Relaxed surfaces of Hf35C28GeSn3Sb10Tl (R3)

Miller indices refer to the conventional cell with roughly a = 8.7 Å, c = 63.3 Å. A slab's termination, or an adsorbate's site, needn't be the most stable one. Unless it was free, the lattice is the bulk crystal's, which may come from another functional.

A (0001) slab (28 C, 1 Ge, 35 Hf, 10 Sb, 3 Sn and 1 Tl atoms), relaxed in RPBE with the first 49 atoms held:
78
Lattice="8.8211 0 0 -4.4106 7.6393 0 0 0 33.1937" pbc="T T F"
Sb 0 0 6.249
Sb 5.673 1.091 6.25
Sb 2.519 2.181 6.25
Sb -0.629 3.274 6.249
Sb 5.04 4.367 6.25
Sb 1.89 5.458 6.249
Sb -1.261 6.547 6.249
Hf 1.89 0.364 8.692
Hf 7.561 1.455 8.692
Hf 4.411 2.546 8.691
Hf 1.26 3.638 8.692
Hf -1.89 4.729 8.692
Hf 3.78 5.821 8.692
Hf 0.63 6.912 8.692
C 3.781 0.728 9.856
C 0.63 1.819 9.857
C 6.301 2.91 9.856
C 3.151 4.001 9.856
C 0 5.093 9.857
C -3.151 6.184 9.857
C 2.52 7.276 9.857
Hf 0 0 11.318
Hf 5.671 1.092 11.317
Hf 2.52 2.183 11.317
Hf -0.63 3.274 11.317
Hf 5.041 4.365 11.317
Hf 1.89 5.457 11.317
Hf -1.26 6.548 11.317
C 1.89 0.364 12.591
C 7.561 1.455 12.591
C 4.411 2.546 12.59
C 1.26 3.638 12.591
C -1.89 4.729 12.591
C 3.78 5.821 12.591
C 0.63 6.911 12.591
Hf 3.78 0.727 13.95
Hf 0.63 1.82 13.951
Hf 6.302 2.91 13.95
Hf 3.15 4.002 13.95
Hf 0 5.093 13.953
Hf -3.15 6.184 13.951
Hf 2.52 7.276 13.951
C 0 0 15.301
C 5.671 1.09 15.3
C 2.519 2.183 15.3
C -0.63 3.274 15.302
C 5.042 4.366 15.3
C 1.89 5.456 15.302
C -1.26 6.548 15.302
Hf 1.89 0.362 16.582
Hf 7.563 1.456 16.582
Hf 4.411 2.546 16.573
Hf 1.26 3.639 16.585
Hf -1.889 4.728 16.585
Hf 3.779 5.822 16.582
Hf 0.629 6.911 16.585
C 3.785 0.723 18.03
C 0.629 1.814 18.041
C 6.302 2.916 18.03
C 3.144 4 18.03
C -3.154 6.187 18.041
C 2.525 7.277 18.041
C 0 5.093 18.053
Hf 0 0 19.208
Hf 5.664 1.102 19.192
Hf 2.533 2.184 19.192
Hf -0.629 3.266 19.211
Hf 5.035 4.354 19.192
Hf 1.896 5.461 19.211
Hf -1.267 6.551 19.211
Ge 4.411 2.546 21.57
Sb 1.329 3.594 21.645
Sb -1.962 4.691 21.645
Sb 0.633 6.993 21.645
Sn 1.961 0.437 21.791
Sn 7.462 1.479 21.791
Sn 3.809 5.723 21.791
Tl 0 0 24.395

A (0001) slab with H added as an adsorbate (28 C, 1 Ge, 1 H, 35 Hf, 10 Sb, 3 Sn and 1 Tl atoms), relaxed in RPBE with the first 49 atoms held:
79
Lattice="8.8211 0 0 -4.4106 7.6393 0 0 0 33.1937" pbc="T T F"
Sb 0 0 6.249
Sb 5.673 1.091 6.25
Sb 2.519 2.181 6.25
Sb -0.629 3.274 6.249
Sb 5.04 4.367 6.25
Sb 1.89 5.458 6.249
Sb -1.261 6.547 6.249
Hf 1.89 0.364 8.692
Hf 7.561 1.455 8.692
Hf 4.411 2.546 8.691
Hf 1.26 3.638 8.692
Hf -1.89 4.729 8.692
Hf 3.78 5.821 8.692
Hf 0.63 6.912 8.692
C 3.781 0.728 9.856
C 0.63 1.819 9.857
C 6.301 2.91 9.856
C 3.151 4.001 9.856
C 0 5.093 9.857
C -3.151 6.184 9.857
C 2.52 7.276 9.857
Hf 0 0 11.318
Hf 5.671 1.092 11.317
Hf 2.52 2.183 11.317
Hf -0.63 3.274 11.317
Hf 5.041 4.365 11.317
Hf 1.89 5.457 11.317
Hf -1.26 6.548 11.317
C 1.89 0.364 12.591
C 7.561 1.455 12.591
C 4.411 2.546 12.59
C 1.26 3.638 12.591
C -1.89 4.729 12.591
C 3.78 5.821 12.591
C 0.63 6.911 12.591
Hf 3.78 0.727 13.95
Hf 0.63 1.82 13.951
Hf 6.302 2.91 13.95
Hf 3.15 4.002 13.95
Hf 0 5.093 13.953
Hf -3.15 6.184 13.951
Hf 2.52 7.276 13.951
C 0 0 15.301
C 5.671 1.09 15.3
C 2.519 2.183 15.3
C -0.63 3.274 15.302
C 5.042 4.366 15.3
C 1.89 5.456 15.302
C -1.26 6.548 15.302
Hf 1.891 0.363 16.58
Hf 7.562 1.457 16.58
Hf 4.411 2.547 16.582
Hf 1.262 3.64 16.584
Hf -1.89 4.727 16.583
Hf 3.779 5.821 16.58
Hf 0.628 6.913 16.583
C 3.786 0.727 18.042
C 0.626 1.818 18.03
C 6.299 2.915 18.042
C 3.147 3.998 18.042
C 0 5.093 18.045
C -3.149 6.189 18.03
C 2.523 7.273 18.03
Hf 0 0 19.191
Hf 5.68 1.082 19.197
Hf 2.508 2.18 19.197
Hf -0.621 3.271 19.206
Hf 5.044 4.378 19.197
Hf 1.888 5.467 19.206
Hf -1.268 6.542 19.205
Ge 4.41 2.543 21.317
Sb 1.306 3.596 21.64
Sb -1.953 4.709 21.64
Sb 0.643 6.973 21.64
Sn 1.905 0.4 21.758
Sn 7.52 1.451 21.758
Sn 3.804 5.787 21.758
H 4.41 2.546 22.865
Tl 8.816 0.003 24.41

A (0001) slab with H added as an adsorbate (28 C, 1 Ge, 1 H, 35 Hf, 10 Sb, 3 Sn and 1 Tl atoms), relaxed in RPBE with the first 49 atoms held:
79
Lattice="8.8211 0 0 -4.4106 7.6393 0 0 0 33.1937" pbc="T T F"
Sb 0 0 6.249
Sb 5.673 1.091 6.25
Sb 2.519 2.181 6.25
Sb -0.629 3.274 6.249
Sb 5.04 4.367 6.25
Sb 1.89 5.458 6.249
Sb -1.261 6.547 6.249
Hf 1.89 0.364 8.692
Hf 7.561 1.455 8.692
Hf 4.411 2.546 8.691
Hf 1.26 3.638 8.692
Hf -1.89 4.729 8.692
Hf 3.78 5.821 8.692
Hf 0.63 6.912 8.692
C 3.781 0.728 9.856
C 0.63 1.819 9.857
C 6.301 2.91 9.856
C 3.151 4.001 9.856
C 0 5.093 9.857
C -3.151 6.184 9.857
C 2.52 7.276 9.857
Hf 0 0 11.318
Hf 5.671 1.092 11.317
Hf 2.52 2.183 11.317
Hf -0.63 3.274 11.317
Hf 5.041 4.365 11.317
Hf 1.89 5.457 11.317
Hf -1.26 6.548 11.317
C 1.89 0.364 12.591
C 7.561 1.455 12.591
C 4.411 2.546 12.59
C 1.26 3.638 12.591
C -1.89 4.729 12.591
C 3.78 5.821 12.591
C 0.63 6.911 12.591
Hf 3.78 0.727 13.95
Hf 0.63 1.82 13.951
Hf 6.302 2.91 13.95
Hf 3.15 4.002 13.95
Hf 0 5.093 13.953
Hf -3.15 6.184 13.951
Hf 2.52 7.276 13.951
C 0 0 15.301
C 5.671 1.09 15.3
C 2.519 2.183 15.3
C -0.63 3.274 15.302
C 5.042 4.366 15.3
C 1.89 5.456 15.302
C -1.26 6.548 15.302
Hf 1.89 0.361 16.58
Hf 7.562 1.458 16.587
Hf 4.41 2.546 16.57
Hf 1.259 3.638 16.584
Hf -1.888 4.728 16.587
Hf 3.779 5.821 16.578
Hf 0.63 6.911 16.584
C 3.786 0.724 18.021
C 0.628 1.817 18.048
C 6.304 2.917 18.038
C 3.141 4 18.022
C -3.147 6.182 18.029
C 0 5.092 18.054
C 2.522 7.277 18.05
Hf 5.644 1.1 19.19
Hf 2.537 2.185 19.189
Hf -0.623 3.281 19.219
Hf 5.026 4.357 19.18
Hf 1.897 5.452 19.21
Hf -1.262 6.556 19.209
Hf -4.393 7.622 19.193
Sn 7.533 1.378 21.577
Ge 4.404 2.572 21.559
Sb -1.979 4.709 21.603
Sb 0.62 6.995 21.647
Sb 1.354 3.581 21.654
Sn 1.938 0.432 21.762
Sn 3.792 5.757 21.764
H 7.504 1.521 23.298
Tl -3.149 6.257 24.405

A (0001) slab with OH added as an adsorbate (28 C, 1 Ge, 1 H, 35 Hf, 1 O, 10 Sb, 3 Sn and 1 Tl atoms), relaxed in RPBE with the first 49 atoms held:
80
Lattice="8.8211 0 0 -4.4106 7.6393 0 0 0 33.1937" pbc="T T F"
Sb 0 0 6.249
Sb 5.673 1.091 6.25
Sb 2.519 2.181 6.25
Sb -0.629 3.274 6.249
Sb 5.04 4.367 6.25
Sb 1.89 5.458 6.249
Sb -1.261 6.547 6.249
Hf 1.89 0.364 8.692
Hf 7.561 1.455 8.692
Hf 4.411 2.546 8.691
Hf 1.26 3.638 8.692
Hf -1.89 4.729 8.692
Hf 3.78 5.821 8.692
Hf 0.63 6.912 8.692
C 3.781 0.728 9.856
C 0.63 1.819 9.857
C 6.301 2.91 9.856
C 3.151 4.001 9.856
C 0 5.093 9.857
C -3.151 6.184 9.857
C 2.52 7.276 9.857
Hf 0 0 11.318
Hf 5.671 1.092 11.317
Hf 2.52 2.183 11.317
Hf -0.63 3.274 11.317
Hf 5.041 4.365 11.317
Hf 1.89 5.457 11.317
Hf -1.26 6.548 11.317
C 1.89 0.364 12.591
C 7.561 1.455 12.591
C 4.411 2.546 12.59
C 1.26 3.638 12.591
C -1.89 4.729 12.591
C 3.78 5.821 12.591
C 0.63 6.911 12.591
Hf 3.78 0.727 13.95
Hf 0.63 1.82 13.951
Hf 6.302 2.91 13.95
Hf 3.15 4.002 13.95
Hf 0 5.093 13.953
Hf -3.15 6.184 13.951
Hf 2.52 7.276 13.951
C 0 0 15.301
C 5.671 1.09 15.3
C 2.519 2.183 15.3
C -0.63 3.274 15.302
C 5.042 4.366 15.3
C 1.89 5.456 15.302
C -1.26 6.548 15.302
Hf 1.892 0.362 16.58
Hf 7.562 1.457 16.579
Hf 4.411 2.547 16.585
Hf 1.262 3.64 16.584
Hf -1.89 4.726 16.584
Hf 3.779 5.82 16.58
Hf 0.628 6.912 16.584
C 3.786 0.727 18.045
C 0.628 1.818 18.027
C 6.297 2.916 18.044
C 3.148 3.996 18.044
C 0 5.093 18.042
C -3.15 6.186 18.028
C 2.522 7.274 18.027
Hf 0 0 19.187
Hf 5.683 1.079 19.2
Hf 2.504 2.18 19.2
Hf -0.622 3.272 19.205
Hf 5.045 4.38 19.206
Hf 1.889 5.465 19.207
Hf -1.268 6.54 19.205
Ge 4.405 2.561 21.331
Sb 1.3 3.6 21.634
Sb -1.947 4.708 21.643
Sb 0.642 6.98 21.633
Sn 1.891 0.39 21.745
Sn 7.528 1.454 21.759
Sn 3.797 5.799 21.76
O 4.463 2.643 23.17
H 3.897 1.926 23.513
Tl 4.376 7.627 24.417

A (0001) slab with OH added as an adsorbate (28 C, 1 Ge, 1 H, 35 Hf, 1 O, 10 Sb, 3 Sn and 1 Tl atoms), relaxed in RPBE with the first 49 atoms held:
80
Lattice="8.8211 0 0 -4.4106 7.6393 0 0 0 33.1937" pbc="T T F"
Sb 0 0 6.249
Sb 5.673 1.091 6.25
Sb 2.519 2.181 6.25
Sb -0.629 3.274 6.249
Sb 5.04 4.367 6.25
Sb 1.89 5.458 6.249
Sb -1.261 6.547 6.249
Hf 1.89 0.364 8.692
Hf 7.561 1.455 8.692
Hf 4.411 2.546 8.691
Hf 1.26 3.638 8.692
Hf -1.89 4.729 8.692
Hf 3.78 5.821 8.692
Hf 0.63 6.912 8.692
C 3.781 0.728 9.856
C 0.63 1.819 9.857
C 6.301 2.91 9.856
C 3.151 4.001 9.856
C 0 5.093 9.857
C -3.151 6.184 9.857
C 2.52 7.276 9.857
Hf 0 0 11.318
Hf 5.671 1.092 11.317
Hf 2.52 2.183 11.317
Hf -0.63 3.274 11.317
Hf 5.041 4.365 11.317
Hf 1.89 5.457 11.317
Hf -1.26 6.548 11.317
C 1.89 0.364 12.591
C 7.561 1.455 12.591
C 4.411 2.546 12.59
C 1.26 3.638 12.591
C -1.89 4.729 12.591
C 3.78 5.821 12.591
C 0.63 6.911 12.591
Hf 3.78 0.727 13.95
Hf 0.63 1.82 13.951
Hf 6.302 2.91 13.95
Hf 3.15 4.002 13.95
Hf 0 5.093 13.953
Hf -3.15 6.184 13.951
Hf 2.52 7.276 13.951
C 0 0 15.301
C 5.671 1.09 15.3
C 2.519 2.183 15.3
C -0.63 3.274 15.302
C 5.042 4.366 15.3
C 1.89 5.456 15.302
C -1.26 6.548 15.302
Hf 1.89 0.361 16.579
Hf 7.563 1.457 16.581
Hf 4.41 2.546 16.57
Hf 1.259 3.639 16.585
Hf -1.888 4.728 16.585
Hf 3.778 5.821 16.586
Hf 0.63 6.911 16.584
C 3.787 0.723 18.026
C 0.629 1.82 18.031
C 6.303 2.916 18.023
C 3.144 3.999 18.034
C -3.153 6.186 18.049
C -0.001 5.092 18.05
C 2.523 7.275 18.051
Hf 0.008 0.026 19.198
Hf 5.66 1.105 19.191
Hf 2.531 2.178 19.184
Hf -0.632 3.267 19.219
Hf 5.048 4.337 19.186
Hf 1.874 5.454 19.213
Hf -1.259 6.554 19.21
Ge 4.387 2.555 21.56
Sb 1.323 3.57 21.638
Sb -1.953 4.692 21.647
Sn 3.831 5.817 21.551
Sb 0.637 7.017 21.653
Sn 1.96 0.429 21.776
Sn 7.485 1.467 21.78
O 3.776 5.81 23.623
H 4.195 4.982 23.921
Tl 0.21 0.586 24.588
